Relaxed surfaces of Ti4GeSi7 (P-1)

Miller indices refer to the conventional cell with roughly a = 7.2 Å, b = 7.9 Å, c = 8.0 Å, alpha = 89.8°, beta = 63.2°, gamma = 63.0°. A slab's termination, or an adsorbate's site, needn't be the most stable one. Unless it was free, the lattice is the bulk crystal's, which may come from another functional.

A (010) slab with H added as an adsorbate (4 Ge, 1 H, 28 Si and 16 Ti atoms), relaxed in RPBE with the first 24 atoms held:
49
Lattice="7.2252 0 0 -3.6117 7.1684 0 0 0 26.9443" pbc="T T F"
Ge -0.904 6.271 6.107
Si -0.904 2.69 6.311
Si 2.709 2.684 6.309
Si 2.71 6.27 6.324
Ti 0.895 0.904 6.78
Ti 4.523 0.907 6.78
Ti 0.911 4.467 6.777
Ti 4.507 4.467 6.782
Si 2.709 0.895 8.76
Si 6.322 0.896 8.765
Si 0.904 2.686 8.772
Si 4.515 2.684 8.769
Si -0.895 4.478 8.757
Si 2.702 4.478 8.764
Si -2.71 6.274 8.756
Si 0.904 6.273 8.759
Ti -0.883 2.68 10.782
Ti 2.69 2.677 10.791
Ti -0.884 6.279 10.79
Ti 2.691 6.28 10.779
Si 0.916 0.882 11.367
Si 4.503 0.905 11.369
Si 0.904 4.48 11.437
Ge 4.515 4.48 11.371
Si 2.711 0.894 13.01
Ge 6.32 0.895 13.077
Si -0.893 4.468 13.079
Si 2.7 4.493 13.081
Ti 0.923 2.697 13.63
Ti -2.69 6.27 13.65
Ti 0.885 6.258 13.64
Ti 4.496 2.694 13.655
Si 0.911 0.898 15.682
Si 4.507 0.89 15.683
Si -0.905 2.691 15.688
Si 2.711 2.689 15.684
Si 0.903 4.477 15.685
Si 4.516 4.484 15.673
Si -0.903 6.27 15.678
Si 2.711 6.269 15.683
Ti 2.698 0.912 17.666
Ti 6.333 0.912 17.661
Ti -0.913 4.464 17.659
Ti 2.721 4.466 17.659
Si 4.516 2.683 18.112
Si -2.709 6.285 18.085
Ge 0.905 6.256 18.289
Si 0.903 2.687 18.691
H 0.904 2.689 20.215

A (010) slab with H added as an adsorbate (4 Ge, 1 H, 28 Si and 16 Ti atoms), relaxed in RPBE with the first 24 atoms held:
49
Lattice="7.2252 0 0 -3.6117 7.1684 0 0 0 26.9443" pbc="T T F"
Ge -0.904 6.271 6.107
Si -0.904 2.69 6.311
Si 2.709 2.684 6.309
Si 2.71 6.27 6.324
Ti 0.895 0.904 6.78
Ti 4.523 0.907 6.78
Ti 0.911 4.467 6.777
Ti 4.507 4.467 6.782
Si 2.709 0.895 8.76
Si 6.322 0.896 8.765
Si 0.904 2.686 8.772
Si 4.515 2.684 8.769
Si -0.895 4.478 8.757
Si 2.702 4.478 8.764
Si -2.71 6.274 8.756
Si 0.904 6.273 8.759
Ti -0.883 2.68 10.782
Ti 2.69 2.677 10.791
Ti -0.884 6.279 10.79
Ti 2.691 6.28 10.779
Si 0.916 0.882 11.367
Si 4.503 0.905 11.369
Si 0.904 4.48 11.437
Ge 4.515 4.48 11.371
Si 2.706 0.903 13.01
Ge 6.325 0.903 13.078
Si -0.893 4.475 13.079
Si 2.7 4.499 13.081
Ti 0.922 2.711 13.641
Ti 4.497 2.695 13.649
Ti 0.884 6.271 13.633
Ti -2.689 6.27 13.657
Si 0.912 0.908 15.676
Si 4.509 0.899 15.688
Si -0.902 2.697 15.675
Si 2.71 2.696 15.67
Si 0.904 4.49 15.685
Si 4.516 4.479 15.675
Si -0.906 6.278 15.693
Si 2.715 6.276 15.697
Ti 2.697 0.909 17.66
Ti 6.336 0.909 17.656
Ti -0.914 4.478 17.657
Ti 2.723 4.48 17.658
Si 0.903 2.716 18.108
Si 4.517 2.671 18.107
Si -2.708 6.279 18.123
Ge 0.903 6.275 18.78
H 0.9 6.273 20.362

A (010) slab with N added as an adsorbate (4 Ge, 1 N, 28 Si and 16 Ti atoms), relaxed in RPBE with the first 24 atoms held:
49
Lattice="7.2252 0 0 -3.6117 7.1684 0 0 0 26.9443" pbc="T T F"
Ge -0.904 6.271 6.107
Si -0.904 2.69 6.311
Si 2.709 2.684 6.309
Si 2.71 6.27 6.324
Ti 0.895 0.904 6.78
Ti 4.523 0.907 6.78
Ti 0.911 4.467 6.777
Ti 4.507 4.467 6.782
Si 2.709 0.895 8.76
Si 6.322 0.896 8.765
Si 0.904 2.686 8.772
Si 4.515 2.684 8.769
Si -0.895 4.478 8.757
Si 2.702 4.478 8.764
Si -2.71 6.274 8.756
Si 0.904 6.273 8.759
Ti -0.883 2.68 10.782
Ti 2.69 2.677 10.791
Ti -0.884 6.279 10.79
Ti 2.691 6.28 10.779
Si 0.916 0.882 11.367
Si 4.503 0.905 11.369
Si 0.904 4.48 11.437
Ge 4.515 4.48 11.371
Si 2.712 0.891 13.014
Ge 6.32 0.891 13.081
Si -0.891 4.464 13.082
Si 2.698 4.489 13.084
Ti 0.922 2.699 13.642
Ti 4.496 2.707 13.649
Ti 0.884 6.245 13.643
Ti -2.689 6.255 13.656
Si 4.507 0.89 15.649
Si 0.912 0.895 15.655
Si -0.912 2.695 15.681
Si 2.717 2.694 15.676
Si 0.903 4.472 15.702
Si 4.516 4.482 15.692
Si -0.896 6.263 15.694
Si 2.703 6.261 15.699
Ti 2.725 0.91 17.628
Ti 6.307 0.91 17.622
Ti -0.909 4.465 17.701
Ti 2.715 4.465 17.701
Si 4.517 2.694 18.097
Ge 0.905 6.267 18.312
Si 0.901 2.591 18.451
Si -2.711 6.351 18.49
N 0.902 0.885 18.961

A (010) slab with N added as an adsorbate (4 Ge, 1 N, 28 Si and 16 Ti atoms), relaxed in RPBE with the first 24 atoms held:
49
Lattice="7.2252 0 0 -3.6117 7.1684 0 0 0 26.9443" pbc="T T F"
Ge -0.904 6.271 6.107
Si -0.904 2.69 6.311
Si 2.709 2.684 6.309
Si 2.71 6.27 6.324
Ti 0.895 0.904 6.78
Ti 4.523 0.907 6.78
Ti 0.911 4.467 6.777
Ti 4.507 4.467 6.782
Si 2.709 0.895 8.76
Si 6.322 0.896 8.765
Si 0.904 2.686 8.772
Si 4.515 2.684 8.769
Si -0.895 4.478 8.757
Si 2.702 4.478 8.764
Si -2.71 6.274 8.756
Si 0.904 6.273 8.759
Ti -0.883 2.68 10.782
Ti 2.69 2.677 10.791
Ti -0.884 6.279 10.79
Ti 2.691 6.28 10.779
Si 0.916 0.882 11.367
Si 4.503 0.905 11.369
Si 0.904 4.48 11.437
Ge 4.515 4.48 11.371
Si 2.709 0.892 13.013
Ge 6.322 0.892 13.084
Si -0.893 4.466 13.084
Si 2.7 4.491 13.085
Ti 0.923 2.694 13.63
Ti 4.496 2.687 13.642
Ti 0.884 6.265 13.636
Ti -2.689 6.268 13.654
Si 0.903 4.474 15.638
Si 0.911 0.896 15.698
Si 4.508 0.883 15.704
Si -0.91 2.681 15.686
Si 2.715 2.678 15.681
Si 4.515 4.472 15.654
Si -0.899 6.271 15.698
Si 2.706 6.268 15.703
Ti -0.909 4.457 17.648
Ti 2.715 4.458 17.648
Ti 2.685 0.882 17.673
Ti 6.346 0.883 17.668
Si 4.516 2.643 18.075
Si -2.71 6.24 18.153
Si 0.902 2.686 18.378
N 0.902 4.367 18.879
Ge 0.903 6.275 19.118

A (010) slab with S added as an adsorbate (4 Ge, 1 S, 28 Si and 16 Ti atoms), relaxed in RPBE with the first 24 atoms held:
49
Lattice="7.2252 0 0 -3.6117 7.1684 0 0 0 26.9443" pbc="T T F"
Ge -0.904 6.271 6.107
Si -0.904 2.69 6.311
Si 2.709 2.684 6.309
Si 2.71 6.27 6.324
Ti 0.895 0.904 6.78
Ti 4.523 0.907 6.78
Ti 0.911 4.467 6.777
Ti 4.507 4.467 6.782
Si 2.709 0.895 8.76
Si 6.322 0.896 8.765
Si 0.904 2.686 8.772
Si 4.515 2.684 8.769
Si -0.895 4.478 8.757
Si 2.702 4.478 8.764
Si -2.71 6.274 8.756
Si 0.904 6.273 8.759
Ti -0.883 2.68 10.782
Ti 2.69 2.677 10.791
Ti -0.884 6.279 10.79
Ti 2.691 6.28 10.779
Si 0.916 0.882 11.367
Si 4.503 0.905 11.369
Si 0.904 4.48 11.437
Ge 4.515 4.48 11.371
Si 2.709 0.896 13.01
Ge 6.323 0.896 13.071
Si -0.89 4.467 13.072
Si 2.697 4.49 13.081
Ti -2.69 6.262 13.647
Ti 0.885 6.263 13.637
Ti 0.92 2.698 13.661
Ti 4.499 2.694 13.671
Si 0.909 0.885 15.672
Si 4.511 0.884 15.679
Si -0.903 2.69 15.706
Si 2.708 2.687 15.677
Si 0.899 4.488 15.677
Si 4.517 4.489 15.671
Si 2.71 6.247 15.662
Si -0.903 6.29 15.657
Ti 2.701 0.88 17.659
Ti 6.335 0.888 17.658
Ti -0.917 4.483 17.66
Ti 2.716 4.493 17.656
Si -2.71 6.272 18.132
Si 0.921 2.693 18.216
Si 4.5 2.679 18.193
Ge 0.904 6.27 18.329
S -0.899 2.682 19.616

A (010) slab with S added as an adsorbate (4 Ge, 1 S, 28 Si and 16 Ti atoms), relaxed in RPBE with the first 24 atoms held:
49
Lattice="7.2252 0 0 -3.6117 7.1684 0 0 0 26.9443" pbc="T T F"
Ge -0.904 6.271 6.107
Si -0.904 2.69 6.311
Si 2.709 2.684 6.309
Si 2.71 6.27 6.324
Ti 0.895 0.904 6.78
Ti 4.523 0.907 6.78
Ti 0.911 4.467 6.777
Ti 4.507 4.467 6.782
Si 2.709 0.895 8.76
Si 6.322 0.896 8.765
Si 0.904 2.686 8.772
Si 4.515 2.684 8.769
Si -0.895 4.478 8.757
Si 2.702 4.478 8.764
Si -2.71 6.274 8.756
Si 0.904 6.273 8.759
Ti -0.883 2.68 10.782
Ti 2.69 2.677 10.791
Ti -0.884 6.279 10.79
Ti 2.691 6.28 10.779
Si 0.916 0.882 11.367
Si 4.503 0.905 11.369
Si 0.904 4.48 11.437
Ge 4.515 4.48 11.371
Si 2.708 0.894 13.011
Ge 6.322 0.894 13.073
Si -0.891 4.47 13.08
Si 2.697 4.494 13.075
Ti 0.923 2.697 13.639
Ti 4.497 2.697 13.648
Ti -2.694 6.263 13.673
Ti 0.886 6.264 13.663
Si 0.904 0.906 15.675
Si 4.511 0.907 15.678
Si -0.903 2.707 15.655
Si 2.709 2.673 15.65
Si 0.906 4.47 15.675
Si 4.509 4.471 15.674
Si -0.903 6.272 15.678
Si 2.713 6.27 15.719
Ti -0.919 4.433 17.648
Ti 2.693 0.943 17.65
Ti 6.327 0.911 17.675
Ti 2.714 4.466 17.677
Si 0.903 2.691 18.165
Si 4.516 2.685 18.165
Si -2.663 6.273 18.252
Ge 0.846 6.272 18.258
S 2.893 6.274 19.689

A (010) slab (4 Ge, 28 Si and 16 Ti atoms), relaxed in r2SCAN:
48
Lattice="7.1517 0 0 3.5762 7.0793 0 0 0 26.8196" pbc="T T F"
Ge 6.257 6.193 7.367
Si 2.681 2.655 7.551
Si 6.257 2.651 7.553
Si 9.834 6.192 7.576
Ti 0.89 0.889 8.021
Ti 4.472 0.892 8.021
Ti 4.466 4.414 8.021
Ti 8.049 4.415 8.018
Si 2.681 0.884 9.986
Si 6.257 0.885 9.988
Si 4.469 2.651 9.991
Si 8.046 2.652 9.995
Si 2.675 4.422 9.986
Si 6.265 4.422 9.982
Si 4.468 6.195 9.982
Si 8.046 6.194 9.987
Ti 2.667 2.646 11.995
Ti 6.273 2.649 11.985
Ti 6.273 6.199 11.995
Ti 9.819 6.2 11.983
Si 0.907 0.874 12.574
Si 4.457 0.891 12.576
Ge 4.469 4.424 12.59
Si 8.046 4.425 12.641
Si 2.682 0.886 14.179
Ge 6.259 0.887 14.229
Si 2.669 4.436 14.246
Si 6.271 4.419 14.243
Ti 4.455 2.661 14.835
Ti 8.061 2.664 14.825
Ti 4.485 6.19 14.837
Ti 8.032 6.19 14.824
Si 0.902 0.888 16.833
Si 4.464 0.888 16.838
Si 2.682 2.658 16.825
Si 6.259 2.659 16.829
Si 4.471 4.426 16.831
Si 8.047 4.426 16.833
Si 6.258 6.195 16.833
Si 9.836 6.194 16.837
Ti 2.679 0.895 18.801
Ti 6.262 0.896 18.799
Ti 2.686 4.421 18.798
Ti 6.256 4.418 18.799
Si 4.471 6.197 19.244
Si 4.471 2.659 19.267
Si 8.047 2.655 19.268
Ge 8.047 6.196 19.453

A (223) slab (10 Ge, 70 Si and 40 Ti atoms), relaxed in r2SCAN:
120
Lattice="7.9097 0 0 3.2979 19.8544 0 0 0 23.864" pbc="T T F"
Ge 2.279 5.942 7.101
Si 1.551 0.975 7.245
Si 3.105 10.918 7.227
Si 3.917 15.875 7.231
Ge 10.513 19.835 7.298
Si 5.709 9.177 7.447
Si 9.691 14.873 7.406
Si 4.486 1.754 7.488
Ti 7.074 2.561 7.523
Si 4.934 4.214 7.473
Si 7.992 4.959 7.488
Si 5.34 6.69 7.477
Ti 7.889 7.529 7.525
Si 8.891 9.916 7.497
Si 6.147 11.67 7.478
Ti 8.71 12.478 7.526
Si 6.552 14.14 7.453
Si 6.972 16.629 7.481
Ti 9.541 17.428 7.546
Si 7.365 19.093 7.491
Ti 4.015 13.292 7.744
Ti 2.349 3.365 7.766
Ti 3.185 8.339 7.754
Ti 4.84 18.241 7.766
Si 8.45 3.649 9.517
Si 9.335 8.608 9.526
Ge 10.138 13.577 9.541
Si 10.937 18.557 9.505
Ti 5.429 0.287 9.612
Ti 6.265 5.239 9.646
Ti 7.099 10.236 9.602
Ti 7.915 15.198 9.592
Si 3.306 1.916 9.699
Si 3.728 4.401 9.699
Si 4.125 6.871 9.69
Si 4.549 9.366 9.7
Si 4.958 11.841 9.69
Si 5.378 14.331 9.692
Si 5.782 16.812 9.693
Si 6.204 19.29 9.712
Ti 0.766 1.04 9.823
Ti 1.578 5.996 9.84
Ti 2.401 10.95 9.841
Ti 3.229 15.95 9.845
Si 6.265 2.706 9.854
Ge 7.102 7.668 9.894
Si 7.894 12.642 9.875
Si 8.8 17.591 9.92
Si 8.558 11.268 11.742
Ge 6.956 1.332 11.776
Ti 4.63 2.983 11.798
Si 7.794 6.289 11.805
Ti 5.435 7.934 11.83
Ti 6.271 12.892 11.819
Si 9.454 16.221 11.782
Ti 7.106 17.881 11.826
Si 2.106 2.108 11.935
Si 2.498 4.603 11.92
Si 2.931 7.07 11.936
Si 3.319 9.562 11.928
Si 3.752 12.028 11.944
Si 4.144 14.524 11.929
Si 4.577 17 11.942
Si 4.971 19.486 11.922
Ti 7.889 3.739 12.045
Ti 8.725 8.697 12.034
Ti 10.351 18.605 12.038
Si 4.706 0.41 12.082
Si 5.602 5.364 12.122
Si 6.366 10.343 12.059
Ti 9.53 13.649 12.066
Ge 7.204 15.3 12.088
Si 8.658 18.895 13.944
Ti 3.022 0.681 14.019
Si 6.266 3.99 13.989
Ti 3.85 5.682 14.023
Ge 7.058 8.964 13.97
Ti 4.673 10.636 14.024
Si 7.895 13.926 14.01
Ti 5.484 15.592 14.041
Si 0.872 2.3 14.172
Si 1.292 4.79 14.174
Si 1.701 7.265 14.164
Si 2.126 9.761 14.174
Ti 7.895 11.393 14.218
Si 2.522 12.23 14.165
Si 2.944 14.716 14.165
Si 3.344 17.196 14.152
Si 3.766 19.674 14.171
Ti 6.245 1.434 14.272
Ge 4.022 3.055 14.323
Ti 7.061 6.396 14.262
Si 4.825 8.024 14.338
Si 5.71 12.982 14.347
Ti 8.731 16.345 14.252
Si 6.521 17.929 14.359
Ti 2.235 3.339 16.12
Ti 3.066 8.293 16.11
Ti 3.901 13.267 16.098
Ti 4.708 18.245 16.098
Ti 5.45 4.153 16.338
Ti 6.271 9.102 16.339
Ti 7.086 14.071 16.341
Ti 7.917 19.058 16.318
Si 7.188 0.003 16.383
Si 7.608 2.492 16.411
Si 8.013 4.962 16.386
Si 5.269 6.716 16.367
Si 8.451 7.455 16.417
Si 8.82 9.942 16.387
Si 6.168 11.673 16.376
Si 9.226 12.417 16.391
Si 9.674 14.877 16.376
Si 10.093 17.393 16.373
Si 4.469 1.758 16.458
Si 2.333 0.757 16.633
Si 3.146 5.714 16.637
Si 4.7 15.656 16.619
Ge 6.945 16.652 16.566
Ge 3.972 10.69 16.763

A (20-1) slab (10 Ge, 70 Si and 40 Ti atoms), relaxed in r2SCAN:
120
Lattice="7.9099 0 0 3.2979 19.8534 0 0 0 23.864" pbc="T T F"
Ge 6.533 18.077 7.105
Si 4.057 3.17 7.221
Si 4.902 8.129 7.228
Si 5.621 13.105 7.251
Ge 7.871 14.096 7.301
Si 7.044 9.121 7.408
Ti 6.355 1.614 7.536
Si 1.025 2.413 7.48
Si 6.176 4.178 7.497
Si 1.452 4.912 7.452
Ti 7.162 6.566 7.526
Si 1.842 7.388 7.473
Si 2.257 9.864 7.459
Ti 8.015 11.516 7.511
Si 2.677 12.333 7.484
Si 3.107 14.842 7.487
Ti 8.858 16.502 7.546
Si 3.478 17.319 7.485
Si 8.721 19.072 7.482
Si 3.888 19.805 7.469
Ti 4.801 10.715 7.747
Ti 3.168 0.798 7.764
Ti 3.984 5.756 7.76
Ti 5.621 15.687 7.761
Si 4.974 0.508 9.522
Si 5.741 5.461 9.541
Ge 6.591 10.436 9.536
Si 7.437 15.398 9.493
Ti 7.984 3.849 9.598
Ti 8.827 8.846 9.624
Ti 9.64 13.799 9.614
Ti 10.443 18.742 9.617
Si 2.21 2.241 9.692
Si 2.615 4.716 9.702
Si 3.038 7.208 9.697
Si 3.436 9.68 9.699
Si 3.858 12.171 9.696
Si 4.263 14.652 9.71
Si 4.686 17.132 9.687
Si 5.09 19.61 9.693
Ti 4.75 3.114 9.827
Ti 6.415 13.066 9.836
Ti 7.247 18.01 9.833
Si 7.174 1.426 9.862
Ge 7.971 6.421 9.893
Ti 5.577 8.067 9.852
Si 8.82 11.397 9.866
Si 9.578 16.345 9.921
Si 8.163 12.747 11.75
Ti 0.902 1.194 11.816
Ge 6.475 2.823 11.767
Ti 1.723 6.148 11.843
Si 7.284 7.807 11.802
Ti 2.529 11.102 11.801
Ti 3.366 16.059 11.813
Si 8.92 17.706 11.786
Si 3.406 2.051 11.943
Si 3.838 4.524 11.932
Si 4.229 7.013 11.947
Si 4.663 9.482 11.928
Si 5.069 11.983 11.936
Si 5.504 14.451 11.917
Si 5.895 16.941 11.932
Si 6.326 19.414 11.921
Ti 5.532 0.417 12.048
Ti 8.01 15.316 12.021
Si 0.812 3.759 12.078
Ti 6.366 5.405 12.051
Si 1.569 8.718 12.114
Ti 7.203 10.362 12.063
Si 2.449 13.657 12.062
Ge 3.257 18.642 12.097
Si 8.065 5.12 13.943
Si 7.171 0.186 14.002
Ti 2.485 3.454 14.031
Ti 3.317 8.399 14.028
Si 8.822 10.068 13.998
Ti 4.155 13.397 14.012
Ge 9.671 15.044 13.971
Ti 4.983 18.35 14.037
Si 4.642 1.854 14.171
Ti 7.199 2.723 14.247
Si 5.047 4.332 14.177
Si 5.469 6.813 14.154
Ti 8.002 7.666 14.25
Si 5.874 9.294 14.168
Si 6.296 11.784 14.165
Ti 8.815 12.619 14.24
Si 6.694 14.256 14.167
Si 7.117 16.748 14.162
Si 7.522 19.223 14.172
Si 1.46 1.103 14.342
Ge 3.142 11.029 14.328
Si 3.991 16.004 14.323
Ti 9.658 17.615 14.266
Si 2.295 6.066 14.371
Ti 3.267 0.813 16.1
Ti 4.111 5.777 16.103
Ti 4.932 10.749 16.117
Ti 5.748 15.708 16.104
Ti 0.874 4.963 16.318
Ti 2.571 14.898 16.338
Ti 3.377 19.85 16.328
Si 5.845 1.659 16.395
Si 1.011 2.392 16.382
Si 6.255 4.145 16.379
Si 6.625 6.622 16.377
Si 7.055 9.131 16.38
Ti 1.717 9.948 16.353
Si 7.475 11.6 16.405
Si 7.89 14.077 16.391
Si 8.28 16.552 16.412
Si 3.556 17.286 16.367
Si 8.707 19.052 16.384
Si 2.688 12.344 16.456
Ge 1.861 7.369 16.563
Si 4.111 8.359 16.613
Si 4.831 13.336 16.636
Si 5.675 18.294 16.643
Ge 3.199 3.388 16.759

A (23-1) slab (10 Ge, 70 Si and 40 Ti atoms), relaxed in r2SCAN:
120
Lattice="8.6506 0 0 0.0389 18.1529 0 0 0 23.864" pbc="T T F"
Ge 8.243 12.839 7.106
Si 3.871 3.753 7.227
Si 1.748 17.369 7.215
Si 6.136 8.251 7.253
Ge 4.857 10.355 7.3
Si 2.691 5.795 7.408
Si 0.55 1.257 7.495
Si 5.944 1.386 7.479
Si 7.02 3.676 7.452
Ti 1.12 3.776 7.52
Si 8.123 5.932 7.471
Si 0.555 8.208 7.469
Ti 3.275 8.314 7.52
Si 1.653 10.458 7.494
Si 2.725 12.761 7.488
Ti 5.422 12.894 7.54
Si 7.022 14.908 7.482
Si 3.803 15.012 7.479
Si 4.898 17.288 7.456
Ti 7.624 17.41 7.536
Ti 5.439 5.819 7.747
Ti 3.255 1.285 7.759
Ti 7.623 10.357 7.76
Ti 1.114 14.918 7.766
Si 1.648 2.056 9.538
Ge 3.814 6.614 9.54
Si 5.965 11.169 9.488
Si 8.122 15.71 9.523
Ti 7.538 2.023 9.6
Ti 1.065 6.598 9.621
Ti 3.25 11.121 9.628
Ti 5.414 15.633 9.602
Si 4.866 1.927 9.691
Si 5.955 4.188 9.701
Si 7.04 6.478 9.698
Si 8.137 8.734 9.707
Si 0.566 11.009 9.69
Si 1.651 13.271 9.704
Si 2.73 15.543 9.69
Si 3.825 17.804 9.693
Ti 3.284 4.094 9.849
Ti 5.459 8.674 9.839
Ti 7.619 13.194 9.833
Ti 1.148 17.718 9.825
Ge 0.374 4.122 9.891
Si 2.536 8.683 9.868
Si 4.755 13.173 9.92
Si 6.854 17.724 9.865
Ti 5.337 0.32 11.818
Ge 8.184 0.319 11.772
Si 1.734 4.863 11.797
Ti 7.507 4.853 11.843
Ti 1.043 9.371 11.802
Si 3.847 9.412 11.753
Ti 3.195 13.909 11.811
Si 6.076 13.907 11.784
Si 2.668 0.204 11.924
Si 3.781 2.465 11.944
Si 4.841 4.734 11.939
Si 5.949 7.005 11.949
Si 7.007 9.276 11.915
Si 8.115 11.547 11.925
Si 0.525 13.816 11.92
Si 1.637 16.076 11.94
Ti 5.449 11.427 12.021
Ti 7.619 15.96 12.046
Ti 1.111 2.372 12.053
Si 6.88 2.373 12.08
Si 0.458 6.868 12.111
Ti 3.262 6.91 12.062
Si 2.571 11.418 12.067
Ge 4.772 15.962 12.092
Si 8.201 3.108 13.944
Ti 5.337 3.086 14.031
Si 1.77 7.598 13.996
Ti 7.497 7.607 14.025
Ti 1.022 12.186 14.015
Ge 3.931 12.159 13.973
Ti 3.196 16.715 14.039
Si 6.141 16.709 13.999
Si 1.576 0.738 14.175
Si 2.654 3.01 14.16
Ti 1.055 5.16 14.236
Si 3.739 5.271 14.174
Si 4.819 7.546 14.157
Ti 3.24 9.683 14.243
Si 5.916 9.803 14.166
Si 7.001 12.093 14.163
Si 8.09 14.353 14.173
Si 0.519 16.629 14.171
Si 4.834 0.57 14.342
Ti 7.542 0.648 14.262
Ge 0.491 9.667 14.324
Si 2.658 14.225 14.326
Ti 5.418 14.257 14.264
Si 6.991 5.112 14.376
Ti 3.191 1.363 16.098
Ti 5.333 5.924 16.104
Ti 7.517 10.461 16.117
Ti 1.05 14.995 16.105
Ti 7.534 3.387 16.324
Ti 1.03 7.967 16.344
Ti 3.185 12.505 16.344
Ti 5.37 17.024 16.328
Si 0.502 1.269 16.385
Si 5.934 1.372 16.382
Si 1.581 3.52 16.376
Si 2.653 5.822 16.37
Si 3.75 8.073 16.395
Si 4.833 10.349 16.393
Si 5.936 12.604 16.412
Si 7.012 14.895 16.385
Si 3.756 15.024 16.369
Si 8.097 17.146 16.408
Si 1.615 10.486 16.456
Ge 8.099 5.925 16.564
Si 6.82 8.03 16.611
Si 0.435 12.527 16.637
Si 2.596 17.064 16.649
Ge 4.713 3.442 16.758

A (2-13) slab (10 Ge, 70 Si and 40 Ti atoms), relaxed in r2SCAN:
120
Lattice="8.6506 0 0 0.0393 18.1537 0 0 0 23.8634" pbc="T T F"
Ge 0.461 3.909 7.102
Si 2.632 8.451 7.225
Si 4.808 12.984 7.23
Si 6.899 17.571 7.244
Ge 8.167 15.468 7.295
Si 5.985 10.938 7.406
Si 4.887 1.728 7.467
Si 1.684 1.845 7.487
Ti 3.261 3.878 7.514
Si 5.97 3.99 7.458
Si 7.029 6.288 7.488
Si 3.803 6.409 7.492
Ti 5.409 8.414 7.53
Si 8.138 8.53 7.455
Si 0.564 10.819 7.48
Ti 7.575 12.942 7.544
Si 1.661 13.063 7.48
Si 2.752 15.357 7.485
Ti 1.107 17.504 7.526
Si 3.827 17.616 7.468
Ti 3.249 10.921 7.742
Ti 7.577 1.832 7.769
Ti 1.085 6.395 7.752
Ti 5.416 15.449 7.765
Si 0.569 1.032 9.52
Si 2.685 5.597 9.519
Ge 4.874 10.131 9.542
Si 7.083 14.666 9.505
Ti 3.273 1.076 9.628
Ti 5.443 5.65 9.615
Ti 7.626 10.183 9.592
Ti 1.148 14.696 9.616
Si 5.961 1.19 9.7
Si 7.045 3.476 9.699
Si 8.125 5.738 9.685
Si 0.554 8.014 9.694
Si 1.648 10.278 9.685
Si 2.728 12.554 9.705
Si 3.822 14.814 9.696
Si 4.902 17.09 9.703
Ti 1.058 3.551 9.839
Ti 3.231 8.074 9.842
Ti 5.419 12.648 9.843
Ti 7.579 17.174 9.822
Ge 3.975 3.546 9.891
Si 6.175 8.078 9.877
Si 8.277 12.648 9.918
Si 1.854 17.158 9.856
Si 4.847 7.331 11.749
Si 2.615 2.815 11.799
Ti 5.496 2.813 11.833
Ti 7.648 7.352 11.819
Ti 1.183 11.915 11.821
Si 6.955 11.904 11.781
Ge 0.5 16.427 11.778
Ti 3.351 16.447 11.799
Si 7.049 0.671 11.942
Si 8.163 2.93 11.928
Si 0.565 5.202 11.935
Si 1.679 7.461 11.921
Si 2.745 9.737 11.946
Si 3.85 12.009 11.931
Si 4.918 14.276 11.933
Si 6.023 16.548 11.917
Ti 1.081 0.78 12.044
Ti 3.233 5.319 12.03
Ti 7.585 14.371 12.043
Si 3.881 0.801 12.115
Si 6.114 5.318 12.064
Ti 5.417 9.839 12.064
Ge 8.268 9.858 12.085
Si 1.813 14.382 12.083
Si 0.491 13.637 13.945
Si 2.554 0.055 13.986
Ti 5.498 0.058 14.022
Ge 4.754 4.586 13.972
Ti 7.671 4.581 14.024
Ti 1.189 9.112 14.041
Si 6.914 9.128 14.007
Ti 3.349 13.638 14.021
Si 8.175 0.118 14.169
Si 0.604 2.394 14.179
Ti 3.286 2.482 14.248
Si 1.684 4.656 14.164
Si 2.768 6.942 14.163
Ti 5.456 7.056 14.235
Si 3.866 9.196 14.16
Si 4.946 11.472 14.168
Ti 7.62 11.59 14.247
Si 6.04 13.732 14.159
Si 7.12 16.008 14.178
Si 6.043 2.535 14.344
Si 8.16 7.1 14.344
Ti 1.142 16.103 14.271
Ge 3.894 16.155 14.321
Si 1.686 11.62 14.358
Ti 7.644 1.737 16.111
Ti 1.152 6.3 16.094
Ti 3.352 10.836 16.098
Ti 5.519 15.365 16.122
Ti 5.468 4.254 16.349
Ti 7.661 8.781 16.337
Ti 1.193 13.344 16.32
Ti 3.359 17.872 16.333
Si 4.925 1.723 16.371
Si 1.7 1.844 16.375
Si 2.758 4.142 16.405
Si 7.045 6.288 16.377
Si 3.842 6.404 16.396
Si 4.941 8.67 16.395
Si 6.016 10.929 16.378
Si 7.107 13.223 16.383
Si 8.204 15.467 16.383
Si 0.63 17.755 16.409
Si 2.783 15.348 16.457
Si 1.869 8.715 16.62
Ge 0.601 10.818 16.569
Si 3.96 13.302 16.633
Si 6.136 17.834 16.638
Ge 8.268 4.223 16.762
